Relaxed structures from a DFT study of H on Te's site in free-standing monolayer 2H-MoTe2

They can include metastable forms and reference structures, such as a clean host or a free molecule. Learned potentials proposed many of the starting structures, and made any amorphous part.

A slab (HMo36Te71, charge +2, net moment 1 μB), relaxed in r2SCAN+rVV10:
108
Lattice="21.2375 0 0 -10.6187 18.3922 0 0 0 20" pbc="T T F"
Te 3.726 1.904 8.097
Te 7.243 1.96 8.114
Te 1.743 5.339 8.097
Te 3.55 8.357 8.114
Te 10.664 2.039 8.248
Te 17.666 2.017 8.159
Te 14.171 2.051 8.246
Te -1.76 5.045 8.244
Te 8.833 5.097 8.239
Te 12.388 5.117 8.249
Te 15.924 5.096 8.249
Te 7.062 8.166 8.239
Te -0.02 8.264 8.194
Te -1.802 11.245 8.247
Te 8.856 11.235 8.248
Te 1.753 11.295 8.237
Te 5.329 11.28 8.248
Te -3.551 14.273 8.248
Te 0 14.304 8.231
Te 3.538 14.316 8.229
Te 7.092 14.311 8.246
Te 10.605 14.307 8.249
Te -5.241 17.308 8.194
Te -1.73 17.327 8.237
Te -8.899 17.41 8.244
Te 1.779 17.363 8.23
Te 5.29 17.359 8.233
Te 8.811 17.355 8.158
Te 5.199 5.045 8.282
Te -3.556 8.145 8.257
Te 10.609 8.168 8.263
Te 14.15 8.166 8.268
Te -5.337 11.223 8.252
Te 12.377 11.236 8.268
Te -7.112 14.305 8.256
Te 0.257 2.192 8.528
Mo 3.133 3.851 9.901
Mo 14.155 0.002 10.033
Mo 17.715 0.009 10.001
Mo 21.017 0.035 9.98
Mo 5.546 2.796 9.979
Mo 19.389 2.856 9.981
Mo 8.852 3.038 10.028
Mo 15.973 3.042 10.044
Mo 12.413 3.079 10.046
Mo 7.04 6.107 10.014
Mo 10.601 6.111 10.047
Mo 17.7 6.08 10.039
Mo -0.032 6.238 9.985
Mo 3.425 6.47 9.979
Mo -1.776 9.189 10.035
Mo 1.779 9.231 10.016
Mo 5.287 9.212 10.027
Mo 8.824 9.19 10.047
Mo -0.024 12.278 10.038
Mo 3.538 12.287 10.035
Mo 7.104 12.274 10.045
Mo -5.318 15.325 10.035
Mo -1.767 15.297 10.038
Mo 1.771 15.327 10.036
Mo 5.309 15.322 10.033
Mo 8.852 15.377 10.044
Mo 12.346 15.353 10.039
Mo -7.002 18.309 9.985
Mo -3.504 18.381 10.016
Mo 0.022 18.377 10.035
Mo 14.158 6.113 10.058
Mo 12.376 9.188 10.062
Mo 15.926 9.188 10.059
Mo -3.575 12.24 10.05
Mo 10.603 12.27 10.058
Mo 14.151 12.263 10.059
H -0.881 1.534 10.932
Te 5.157 5.021 11.671
Te 3.586 1.955 11.776
Te 10.645 2.037 11.826
Te 14.176 2.04 11.835
Te -1.696 4.961 11.753
Te 8.802 5.091 11.823
Te 15.944 5.084 11.849
Te 1.717 5.193 11.776
Te -3.531 8.131 11.835
Te 7.04 8.142 11.822
Te -0.001 8.22 11.83
Te 10.596 8.161 11.844
Te -1.79 11.235 11.836
Te 1.756 11.274 11.824
Te 5.317 11.265 11.826
Te -7.112 14.333 11.836
Te -3.553 14.29 11.836
Te 0.002 14.305 11.843
Te 3.541 14.316 11.839
Te 7.085 14.321 11.834
Te 10.605 14.331 11.849
Te -5.27 17.345 11.831
Te -1.747 17.34 11.824
Te 1.781 17.365 11.839
Te 5.316 17.374 11.811
Te -8.94 17.508 11.753
Te 7.185 1.969 11.903
Te 17.701 1.986 11.882
Te 12.379 5.108 11.855
Te 14.154 8.163 11.855
Te 3.529 8.302 11.903
Te -5.328 11.228 11.863
Te 8.844 11.231 11.855
Te 12.376 11.241 11.854
Te 8.801 17.401 11.882

A slab (HMo36Te71, charge +2, net moment 1 μB), relaxed in r2SCAN+rVV10:
108
Lattice="21.2375 0 0 -10.6187 18.3922 0 0 0 20" pbc="T T F"
Te -0.001 2.044 8.047
Te 3.514 2.075 8.274
Te 7.07 2.052 8.332
Te 10.618 2.053 8.346
Te 14.168 2.055 8.326
Te 17.723 2.073 8.267
Te -1.783 5.071 8.266
Te 1.784 5.067 8.268
Te 5.309 5.11 8.324
Te 15.925 5.111 8.327
Te -3.546 8.16 8.326
Te -0.002 8.16 8.316
Te 3.546 8.16 8.332
Te 7.083 8.171 8.349
Te 14.156 8.174 8.349
Te -5.317 11.236 8.347
Te -1.772 11.233 8.337
Te 1.774 11.232 8.332
Te 5.314 11.237 8.35
Te 8.854 11.238 8.349
Te -7.091 14.308 8.332
Te -3.548 14.304 8.336
Te -0.001 14.306 8.338
Te 3.549 14.305 8.332
Te 7.094 14.307 8.334
Te 10.617 14.305 8.323
Te -8.89 17.376 8.274
Te -5.321 17.377 8.308
Te -1.773 17.378 8.337
Te 1.774 17.375 8.338
Te 5.32 17.379 8.314
Te 8.892 17.38 8.269
Te 8.85 5.113 8.351
Te 12.387 5.11 8.35
Te 10.618 8.175 8.355
Te 12.384 11.237 8.351
Mo -0.002 0.166 10.005
Mo -1.633 2.987 9.998
Mo 1.627 2.984 10.004
Mo 3.48 0.034 10.06
Mo 7.054 0.007 10.122
Mo 10.62 0.008 10.136
Mo 14.178 0.018 10.121
Mo 17.766 0.035 10.058
Mo 5.271 3.07 10.114
Mo 8.834 3.067 10.142
Mo 12.404 3.062 10.141
Mo 15.969 3.064 10.112
Mo -3.516 6.095 10.111
Mo 0.003 6.051 10.058
Mo 3.515 6.091 10.113
Mo 7.066 6.122 10.143
Mo 14.164 6.127 10.142
Mo -5.3 9.183 10.141
Mo -1.778 9.17 10.121
Mo 1.771 9.172 10.121
Mo 5.308 9.183 10.141
Mo -3.543 12.257 10.135
Mo 0.006 12.253 10.13
Mo 3.536 12.263 10.135
Mo 7.092 12.268 10.141
Mo 10.619 12.279 10.144
Mo 14.148 12.272 10.142
Mo -5.328 15.346 10.122
Mo -1.78 15.331 10.131
Mo 1.781 15.325 10.13
Mo 5.329 15.34 10.121
Mo 8.873 15.367 10.113
Mo 12.365 15.357 10.114
Mo 10.62 6.133 10.152
Mo 8.846 9.197 10.152
Mo 12.389 9.194 10.152
H -0.003 2.048 10.82
Te 7.037 2.044 11.922
Te 10.618 2.047 11.935
Te 14.202 2.047 11.925
Te 3.408 2.052 11.855
Te 17.833 2.052 11.854
Te -1.71 4.987 11.855
Te 1.709 4.987 11.86
Te 5.279 5.094 11.929
Te 8.84 5.105 11.944
Te 12.398 5.102 11.944
Te 15.955 5.094 11.923
Te -3.522 8.134 11.925
Te -0.002 8.099 11.885
Te 3.522 8.136 11.921
Te 7.071 8.166 11.946
Te 14.169 8.169 11.944
Te -5.312 11.239 11.934
Te -1.766 11.219 11.921
Te 1.768 11.218 11.926
Te 5.309 11.24 11.931
Te 12.386 11.249 11.944
Te 8.852 11.25 11.946
Te -7.1 14.341 11.922
Te -3.557 14.314 11.923
Te -0.001 14.305 11.923
Te 3.558 14.316 11.926
Te 7.103 14.34 11.92
Te 10.617 14.339 11.931
Te -5.373 17.408 11.894
Te -1.787 17.38 11.922
Te 1.788 17.377 11.92
Te 5.373 17.41 11.887
Te -8.924 17.48 11.854
Te 8.925 17.485 11.859
Te 10.618 8.175 11.953

A slab (HMo36Te71, net moment 1 μB), relaxed in r2SCAN+rVV10:
108
Lattice="21.2375 0 0 -10.6187 18.3922 0 0 0 20" pbc="T T F"
Te -0.025 2.058 8.079
Te 17.66 2.043 8.192
Te 3.532 2.055 8.239
Te -1.788 5.143 8.192
Te -8.862 17.372 8.239
Te 10.612 2.047 8.319
Te 14.142 2.045 8.293
Te 7.073 2.05 8.309
Te 1.775 5.058 8.274
Te 5.307 5.105 8.311
Te 8.843 5.113 8.327
Te 12.377 5.113 8.317
Te 15.915 5.117 8.286
Te -3.548 8.188 8.293
Te 0.006 8.172 8.292
Te 3.541 8.158 8.319
Te 7.077 8.173 8.337
Te 10.612 8.179 8.334
Te 14.149 8.183 8.317
Te -5.315 11.245 8.32
Te -1.767 11.24 8.31
Te 1.778 11.235 8.32
Te 5.316 11.236 8.338
Te 8.85 11.243 8.337
Te 12.383 11.243 8.327
Te -7.088 14.308 8.309
Te -3.537 14.302 8.308
Te 0.006 14.302 8.317
Te 3.548 14.301 8.32
Te 7.095 14.313 8.319
Te 10.621 14.31 8.311
Te -5.299 17.365 8.286
Te -1.765 17.37 8.308
Te 1.771 17.369 8.311
Te 5.315 17.367 8.292
Te 8.896 17.392 8.274
Mo -1.763 3.063 9.898
Mo 3.507 0.019 10.035
Mo 17.735 0.034 10.04
Mo 0.09 0.149 9.994
Mo 1.685 2.913 9.994
Mo -0.01 6.083 10.04
Mo 7.072 0.003 10.094
Mo 10.62 -0.001 10.107
Mo 14.169 0.008 10.091
Mo 5.269 3.052 10.091
Mo 8.836 3.067 10.114
Mo 12.391 3.067 10.106
Mo 15.945 3.057 10.058
Mo -3.523 6.12 10.058
Mo 3.521 6.09 10.094
Mo 7.068 6.119 10.123
Mo 10.614 6.13 10.123
Mo 14.156 6.133 10.1
Mo -5.309 9.194 10.106
Mo -1.77 9.184 10.091
Mo 1.768 9.179 10.104
Mo 5.301 9.182 10.127
Mo 8.846 9.198 10.132
Mo 12.387 9.201 10.123
Mo -7.086 12.273 10.114
Mo -3.538 12.262 10.107
Mo 0.002 12.255 10.11
Mo 3.541 12.261 10.12
Mo 7.088 12.276 10.127
Mo 10.623 12.277 10.123
Mo -5.315 15.332 10.094
Mo -1.771 15.328 10.105
Mo 1.777 15.329 10.11
Mo 5.324 15.338 10.104
Mo -8.857 15.369 10.091
Mo 8.876 15.364 10.095
H 0.45 1.784 10.915
Te 17.804 2.07 11.81
Te -1.738 5.005 11.811
Te 1.701 4.962 11.812
Te 8.943 17.504 11.813
Te 3.443 2.02 11.857
Te 7.046 2.039 11.891
Te 10.619 2.043 11.901
Te 14.194 2.051 11.88
Te 5.279 5.084 11.902
Te 8.841 5.102 11.917
Te 12.398 5.105 11.906
Te 15.954 5.094 11.861
Te -3.528 8.141 11.88
Te -0.006 8.113 11.866
Te 3.516 8.131 11.902
Te 7.07 8.165 11.921
Te 10.62 8.174 11.921
Te 14.167 8.168 11.906
Te -5.308 11.24 11.901
Te -1.769 11.221 11.896
Te 1.767 11.223 11.904
Te 5.31 11.24 11.914
Te 8.853 11.253 11.921
Te 12.391 11.25 11.917
Te -7.091 14.336 11.892
Te -3.547 14.311 11.895
Te 0.001 14.305 11.899
Te 3.553 14.317 11.904
Te 7.105 14.348 11.902
Te 10.626 14.345 11.902
Te -5.348 17.393 11.861
Te -1.778 17.374 11.895
Te 1.786 17.379 11.896
Te 5.36 17.406 11.866
Te -8.876 17.467 11.858

A slab (HMo36Te71, net moment 3 μB), relaxed in r2SCAN+rVV10:
108
Lattice="21.2375 0 0 -10.6187 18.3922 0 0 0 20" pbc="T T F"
Te -0.037 2.067 8.09
Te 3.562 2.025 8.215
Te 17.636 2.028 8.154
Te -1.786 5.173 8.153
Te -8.821 17.363 8.215
Te 7.079 2.045 8.301
Te 10.613 2.045 8.304
Te 14.146 2.045 8.297
Te 1.766 5.085 8.253
Te 5.305 5.106 8.289
Te 8.845 5.112 8.313
Te 12.377 5.114 8.307
Te 15.914 5.118 8.26
Te -3.546 8.187 8.297
Te 0.008 8.19 8.267
Te 3.545 8.168 8.294
Te 7.077 8.173 8.319
Te 10.611 8.18 8.314
Te 14.149 8.184 8.307
Te -5.312 11.247 8.303
Te -1.765 11.246 8.296
Te 1.778 11.239 8.307
Te 5.315 11.238 8.312
Te 8.85 11.245 8.32
Te 12.385 11.244 8.313
Te -7.08 14.308 8.302
Te -3.528 14.297 8.3
Te 0.007 14.303 8.301
Te 3.546 14.301 8.307
Te 7.089 14.307 8.295
Te 10.621 14.313 8.289
Te -5.28 17.355 8.269
Te -1.756 17.367 8.3
Te 1.768 17.366 8.297
Te 5.301 17.358 8.267
Te 8.87 17.389 8.254
Mo 19.399 3.107 9.867
Mo 17.691 0.038 10.03
Mo 0.087 0.095 9.956
Mo 1.733 2.946 9.955
Mo 15.973 3.076 10.045
Mo -0.035 6.119 10.03
Mo 17.713 6.088 10.045
Mo -7.071 18.388 10.032
Mo 10.627 0.002 10.098
Mo 5.271 3.056 10.072
Mo 8.845 3.065 10.102
Mo 12.382 3.068 10.096
Mo 3.523 6.108 10.07
Mo 7.066 6.119 10.103
Mo 10.615 6.139 10.109
Mo 14.168 6.127 10.088
Mo -5.314 9.203 10.096
Mo -1.752 9.195 10.079
Mo 1.77 9.178 10.086
Mo 5.3 9.191 10.106
Mo 8.848 9.198 10.113
Mo 12.381 9.198 10.109
Mo -7.08 12.267 10.102
Mo -3.536 12.255 10.098
Mo 0.003 12.261 10.097
Mo 3.547 12.259 10.103
Mo 7.08 12.274 10.106
Mo 10.624 12.281 10.103
Mo -5.299 15.33 10.084
Mo -1.761 15.323 10.097
Mo 1.773 15.327 10.098
Mo 5.327 15.339 10.087
Mo -8.86 15.368 10.072
Mo 8.862 15.354 10.071
Mo -3.536 18.384 10.084
Mo 3.551 18.38 10.079
H 0.526 1.743 10.839
Te 3.453 2.021 11.842
Te 17.801 2.061 11.81
Te -1.732 5.014 11.81
Te 1.703 4.974 11.788
Te -8.872 17.461 11.843
Te 8.934 17.497 11.788
Te 7.046 2.041 11.874
Te 10.619 2.043 11.897
Te 14.199 2.05 11.854
Te 5.273 5.087 11.879
Te 8.839 5.105 11.899
Te 12.397 5.109 11.892
Te 15.956 5.095 11.862
Te -3.524 8.138 11.853
Te 0.001 8.133 11.863
Te 3.521 8.136 11.885
Te 7.068 8.166 11.899
Te 10.616 8.178 11.91
Te 14.164 8.17 11.892
Te -5.308 11.242 11.896
Te -1.764 11.226 11.888
Te 1.772 11.223 11.886
Te 5.312 11.24 11.901
Te 8.852 11.256 11.899
Te 12.388 11.252 11.9
Te -7.093 14.338 11.873
Te -3.539 14.305 11.887
Te 0.006 14.303 11.894
Te 3.556 14.314 11.886
Te 7.105 14.343 11.885
Te 10.621 14.35 11.88
Te -5.325 17.381 11.864
Te -1.769 17.372 11.887
Te 1.786 17.375 11.889
Te 5.346 17.392 11.864

A slab (HMo36Te71, net moment 1 μB), relaxed in r2SCAN+rVV10:
108
Lattice="21.2375 0 0 -10.6187 18.3922 0 0 0 20" pbc="T T F"
Te 0.014 2.039 8.043
Te 1.783 5.115 8.248
Te 3.529 2.06 8.278
Te 7.077 2.05 8.342
Te 14.172 2.053 8.347
Te 17.731 2.068 8.292
Te -1.773 5.066 8.299
Te 5.315 5.115 8.327
Te 15.933 5.107 8.341
Te -3.54 8.159 8.349
Te -0.003 8.178 8.318
Te 3.545 8.174 8.338
Te -1.775 11.239 8.348
Te 1.771 11.241 8.344
Te -7.088 14.307 8.344
Te -0.002 14.307 8.349
Te 3.54 14.304 8.343
Te 7.085 14.303 8.34
Te 10.617 14.301 8.33
Te -8.876 17.378 8.289
Te -5.311 17.371 8.318
Te -1.771 17.375 8.349
Te 1.769 17.375 8.347
Te 5.305 17.371 8.318
Te 8.856 17.361 8.251
Te 10.623 2.05 8.361
Te 8.853 5.112 8.362
Te 12.394 5.112 8.366
Te 7.084 8.177 8.357
Te 10.622 8.174 8.369
Te 14.16 8.171 8.367
Te -5.313 11.235 8.363
Te 5.314 11.239 8.354
Te 8.851 11.237 8.358
Te 12.388 11.238 8.365
Te -3.544 14.305 8.35
Mo -0.073 0.136 9.981
Mo -1.605 2.955 10.02
Mo 1.636 3.058 9.97
Mo 3.511 0.018 10.074
Mo 7.061 0.005 10.13
Mo 10.619 0.002 10.146
Mo 14.173 0.005 10.13
Mo 17.741 0.016 10.065
Mo 5.278 3.076 10.109
Mo 8.84 3.066 10.15
Mo 15.975 3.066 10.125
Mo -3.518 6.091 10.126
Mo 0.009 6.089 10.067
Mo 3.517 6.103 10.107
Mo 7.07 6.13 10.146
Mo -1.765 9.182 10.132
Mo 1.767 9.183 10.125
Mo 5.307 9.19 10.145
Mo -3.54 12.261 10.148
Mo 0 12.257 10.14
Mo 3.541 12.262 10.141
Mo 7.085 12.269 10.146
Mo 10.614 12.273 10.149
Mo -5.322 15.342 10.132
Mo -1.775 15.331 10.142
Mo 1.774 15.33 10.139
Mo 5.319 15.336 10.125
Mo 8.863 15.366 10.111
Mo 12.363 15.351 10.114
Mo 12.405 3.066 10.153
Mo 10.621 6.131 10.162
Mo 14.175 6.121 10.157
Mo -5.301 9.183 10.155
Mo 8.849 9.197 10.159
Mo 12.391 9.195 10.163
Mo -7.084 12.272 10.152
H -0.004 2.02 10.791
Te 3.395 2.072 11.83
Te -8.947 17.489 11.83
Te 7.034 2.048 11.922
Te 10.619 2.044 11.94
Te 14.204 2.042 11.927
Te 17.839 2.036 11.863
Te -1.693 4.983 11.856
Te 1.711 5.011 11.866
Te 5.277 5.096 11.92
Te 8.837 5.105 11.947
Te 15.965 5.088 11.939
Te -3.514 8.136 11.929
Te 0.002 8.118 11.898
Te 3.521 8.139 11.917
Te 7.07 8.17 11.946
Te -5.309 11.24 11.942
Te -1.767 11.226 11.932
Te 1.769 11.225 11.928
Te 5.309 11.241 11.936
Te 8.848 11.251 11.948
Te 12.386 11.253 11.948
Te -7.105 14.345 11.925
Te -3.554 14.317 11.932
Te 0.001 14.306 11.932
Te 3.553 14.314 11.928
Te 7.1 14.34 11.918
Te 10.613 14.342 11.925
Te -5.36 17.401 11.907
Te -1.786 17.379 11.931
Te 1.784 17.376 11.931
Te 5.36 17.398 11.896
Te 8.9 17.474 11.873
Te 12.4 5.103 11.952
Te 10.619 8.175 11.957
Te 14.17 8.167 11.952

A slab (HMo36Te71, charge +1), relaxed in r2SCAN+rVV10:
108
Lattice="21.2375 0 0 -10.6187 18.3922 0 0 0 20" pbc="T T F"
Te 0 2.045 8.048
Te 3.514 2.076 8.271
Te 7.072 2.056 8.333
Te 10.619 2.052 8.349
Te 14.166 2.056 8.333
Te 17.724 2.076 8.271
Te -1.784 5.071 8.271
Te 1.785 5.071 8.271
Te 5.313 5.111 8.327
Te 15.925 5.112 8.327
Te -3.546 8.162 8.333
Te 0 8.162 8.315
Te 3.546 8.162 8.332
Te -5.316 11.236 8.349
Te -1.774 11.234 8.336
Te 1.774 11.234 8.336
Te 5.317 11.236 8.348
Te -7.093 14.307 8.332
Te -3.547 14.305 8.336
Te 0 14.306 8.339
Te 3.547 14.305 8.336
Te 7.093 14.307 8.332
Te 10.619 14.302 8.326
Te -8.889 17.378 8.271
Te -5.32 17.377 8.316
Te -1.773 17.378 8.336
Te 1.773 17.378 8.337
Te 5.32 17.377 8.315
Te 8.89 17.378 8.271
Te 8.851 5.114 8.352
Te 12.387 5.114 8.352
Te 7.084 8.174 8.352
Te 10.619 8.175 8.356
Te 14.154 8.174 8.352
Te 8.852 11.237 8.351
Te 12.385 11.237 8.352
Mo 0 0.163 10.001
Mo -1.629 2.985 10.002
Mo 1.63 2.985 10.001
Mo 3.474 0.039 10.058
Mo 7.059 0.013 10.121
Mo 10.619 0.004 10.135
Mo 14.18 0.013 10.121
Mo 17.764 0.038 10.058
Mo 5.266 3.067 10.113
Mo 8.836 3.07 10.142
Mo 12.402 3.069 10.141
Mo 15.971 3.068 10.112
Mo -3.519 6.094 10.112
Mo 0 6.055 10.058
Mo 3.52 6.094 10.112
Mo 7.07 6.125 10.143
Mo 14.168 6.126 10.143
Mo -1.77 9.172 10.12
Mo 1.77 9.172 10.12
Mo 5.306 9.184 10.141
Mo 15.932 9.184 10.141
Mo -3.542 12.26 10.134
Mo 0 12.253 10.129
Mo 3.543 12.26 10.134
Mo 7.089 12.271 10.14
Mo 10.619 12.273 10.142
Mo 14.149 12.272 10.141
Mo -5.33 15.339 10.12
Mo -1.778 15.332 10.129
Mo 1.778 15.332 10.129
Mo 5.33 15.34 10.12
Mo -8.871 15.364 10.112
Mo 8.872 15.364 10.111
Mo 10.619 6.133 10.153
Mo 8.851 9.196 10.152
Mo 12.388 9.196 10.152
H 0.001 2.044 10.821
Te 7.038 2.047 11.919
Te 10.619 2.045 11.931
Te 14.199 2.047 11.919
Te 3.406 2.053 11.855
Te 17.831 2.053 11.854
Te -1.711 4.99 11.854
Te 1.711 4.99 11.854
Te 5.283 5.094 11.925
Te 8.84 5.106 11.943
Te 12.397 5.106 11.942
Te 15.955 5.094 11.925
Te -3.521 8.138 11.919
Te 0 8.101 11.885
Te 3.522 8.138 11.919
Te 7.072 8.169 11.942
Te 14.166 8.169 11.943
Te -5.31 11.24 11.93
Te -1.768 11.221 11.919
Te 1.769 11.221 11.919
Te 5.311 11.24 11.93
Te 12.387 11.25 11.942
Te 8.85 11.25 11.942
Te -7.102 14.34 11.919
Te -3.555 14.316 11.92
Te 0 14.305 11.92
Te 3.556 14.316 11.92
Te 7.103 14.34 11.918
Te 10.619 14.337 11.924
Te -5.373 17.408 11.885
Te -1.787 17.379 11.92
Te 1.787 17.379 11.92
Te 5.373 17.408 11.885
Te -8.923 17.482 11.854
Te 8.924 17.482 11.854
Te 10.619 8.175 11.952

A slab (HMo36Te71, charge +1), relaxed in HSE06:
108
Lattice="21.0747 0 0 -10.5374 18.2512 0 0 0 20" pbc="T T F"
Te 0 2.028 8.067
Te 7.017 2.04 8.333
Te 10.537 2.036 8.348
Te 14.058 2.04 8.333
Te 3.485 2.06 8.277
Te 17.589 2.06 8.278
Te -1.77 5.03 8.278
Te 1.77 5.03 8.278
Te 5.273 5.072 8.326
Te 8.783 5.075 8.349
Te 12.292 5.075 8.35
Te 15.802 5.072 8.327
Te -3.518 8.099 8.334
Te 0 8.098 8.318
Te 3.518 8.099 8.333
Te 7.03 8.111 8.349
Te 14.045 8.111 8.349
Te -5.276 11.15 8.348
Te -1.76 11.147 8.336
Te 1.76 11.147 8.336
Te 5.276 11.15 8.347
Te 8.785 11.151 8.349
Te 12.291 11.151 8.349
Te -7.039 14.197 8.333
Te -3.52 14.195 8.336
Te 0 14.195 8.338
Te 3.52 14.195 8.335
Te 7.039 14.197 8.333
Te 10.538 14.192 8.326
Te -8.822 17.246 8.277
Te -5.28 17.244 8.318
Te -1.76 17.244 8.336
Te 1.76 17.244 8.336
Te 5.28 17.244 8.317
Te 8.822 17.246 8.277
Te 10.538 8.112 8.353
Mo 0 0.156 10.004
Mo -1.623 2.964 10.005
Mo 1.623 2.964 10.005
Mo 3.448 0.038 10.058
Mo 7.005 0.012 10.114
Mo 10.537 0.004 10.126
Mo 14.07 0.013 10.114
Mo 17.626 0.037 10.058
Mo 5.226 3.045 10.106
Mo 8.768 3.047 10.132
Mo 12.306 3.046 10.132
Mo 15.847 3.045 10.107
Mo 0 6.009 10.059
Mo 3.495 6.046 10.106
Mo 17.58 6.045 10.107
Mo 7.017 6.078 10.133
Mo 10.537 6.085 10.142
Mo 14.059 6.079 10.134
Mo -1.756 9.101 10.114
Mo 1.757 9.101 10.113
Mo 5.266 9.113 10.131
Mo 8.782 9.126 10.141
Mo 12.293 9.126 10.142
Mo 15.808 9.113 10.132
Mo -3.516 12.166 10.126
Mo 0 12.158 10.121
Mo 3.516 12.166 10.125
Mo 7.035 12.177 10.131
Mo 10.537 12.178 10.133
Mo 14.04 12.177 10.132
Mo -5.289 15.221 10.114
Mo -1.764 15.214 10.121
Mo 1.764 15.214 10.121
Mo 5.289 15.221 10.113
Mo 8.805 15.245 10.106
Mo 12.27 15.245 10.106
H 0.001 2.02 10.827
Te 3.388 2.037 11.847
Te 17.687 2.036 11.847
Te -1.701 4.957 11.847
Te 1.702 4.957 11.847
Te -8.852 17.343 11.847
Te 8.851 17.343 11.846
Te 6.986 2.032 11.904
Te 10.537 2.03 11.914
Te 14.088 2.032 11.905
Te 5.246 5.056 11.911
Te 8.773 5.067 11.926
Te 12.301 5.067 11.926
Te 15.829 5.056 11.912
Te 0 8.043 11.874
Te -3.496 8.076 11.904
Te 3.496 8.076 11.904
Te 7.019 8.107 11.925
Te 10.537 8.112 11.933
Te 14.056 8.107 11.926
Te -1.755 11.135 11.905
Te 1.755 11.135 11.904
Te -5.27 11.153 11.914
Te 5.27 11.153 11.914
Te 8.783 11.162 11.925
Te 12.292 11.163 11.925
Te -7.048 14.229 11.904
Te -3.527 14.206 11.904
Te 0 14.195 11.904
Te 3.527 14.205 11.904
Te 7.048 14.228 11.903
Te 10.537 14.223 11.91
Te -1.772 17.245 11.905
Te 1.772 17.245 11.904
Te -5.328 17.272 11.873
Te 5.328 17.271 11.873

A slab (HMo36Te71, net moment 1 μB), relaxed in HSE06:
108
Lattice="21.0747 0 0 -10.5374 18.2512 0 0 0 20" pbc="T T F"
Te -0.022 2.04 8.091
Te 3.503 2.041 8.243
Te 17.524 2.022 8.199
Te -1.771 5.107 8.199
Te -8.796 17.239 8.242
Te 7.018 2.036 8.312
Te 10.529 2.03 8.322
Te 14.033 2.027 8.296
Te 1.762 5.021 8.281
Te 5.268 5.067 8.313
Te 8.776 5.073 8.328
Te 12.283 5.073 8.319
Te 15.795 5.076 8.29
Te -3.52 8.127 8.297
Te 0.007 8.111 8.298
Te 3.515 8.097 8.323
Te 7.024 8.11 8.339
Te 10.531 8.115 8.336
Te 14.041 8.119 8.319
Te 1.764 11.15 8.325
Te 5.275 11.15 8.341
Te -5.275 11.159 8.322
Te -1.754 11.155 8.314
Te 8.782 11.156 8.339
Te 12.288 11.156 8.328
Te -7.035 14.198 8.312
Te -3.51 14.192 8.312
Te 0.005 14.193 8.322
Te 3.52 14.191 8.324
Te 7.039 14.201 8.323
Te 10.539 14.197 8.313
Te -5.26 17.232 8.289
Te -1.753 17.237 8.312
Te 1.757 17.235 8.315
Te 5.273 17.232 8.298
Te 8.826 17.256 8.28
Mo -1.751 3.041 9.901
Mo 3.477 0.02 10.031
Mo 17.599 0.025 10.042
Mo 0.09 0.14 9.993
Mo 1.679 2.894 9.993
Mo -0.004 6.039 10.043
Mo 7.017 0.004 10.089
Mo 10.537 -0.001 10.103
Mo 14.059 0.006 10.088
Mo 5.228 3.031 10.087
Mo 8.768 3.044 10.109
Mo 12.296 3.043 10.102
Mo 15.821 3.032 10.054
Mo 3.498 6.044 10.091
Mo -3.496 6.075 10.055
Mo 7.016 6.072 10.118
Mo 10.533 6.082 10.118
Mo 14.048 6.085 10.095
Mo -5.269 9.123 10.102
Mo -1.757 9.115 10.089
Mo 1.756 9.11 10.102
Mo 5.262 9.112 10.123
Mo 8.779 9.127 10.127
Mo 12.293 9.13 10.118
Mo -7.033 12.178 10.109
Mo -3.511 12.168 10.103
Mo 0.001 12.161 10.107
Mo 3.514 12.167 10.117
Mo 7.034 12.18 10.122
Mo 10.543 12.181 10.117
Mo -5.276 15.214 10.089
Mo -1.759 15.211 10.101
Mo 1.763 15.211 10.107
Mo 5.282 15.218 10.102
Mo 8.809 15.242 10.091
Mo -8.792 15.25 10.086
H 0.459 1.76 10.918
Te 3.417 2.003 11.848
Te 17.661 2.052 11.803
Te 1.694 4.929 11.805
Te -1.728 4.973 11.804
Te 15.832 5.055 11.849
Te -8.808 17.332 11.848
Te -5.308 17.26 11.849
Te 8.872 17.361 11.805
Te 6.991 2.025 11.879
Te 10.537 2.028 11.889
Te 14.083 2.034 11.87
Te 5.242 5.046 11.891
Te 8.775 5.063 11.904
Te 12.304 5.066 11.893
Te -3.501 8.08 11.87
Te -0.005 8.056 11.858
Te 3.491 8.07 11.891
Te 7.017 8.102 11.909
Te 10.54 8.11 11.908
Te 14.058 8.105 11.894
Te -1.756 11.137 11.886
Te 1.753 11.138 11.895
Te -5.269 11.154 11.889
Te 5.27 11.153 11.903
Te 8.786 11.165 11.909
Te 12.296 11.163 11.904
Te -7.039 14.226 11.879
Te -3.521 14.202 11.884
Te 0 14.196 11.889
Te 3.525 14.206 11.895
Te 7.051 14.235 11.891
Te 10.545 14.231 11.89
Te -1.766 17.242 11.884
Te 1.771 17.246 11.885
Te 5.315 17.269 11.858
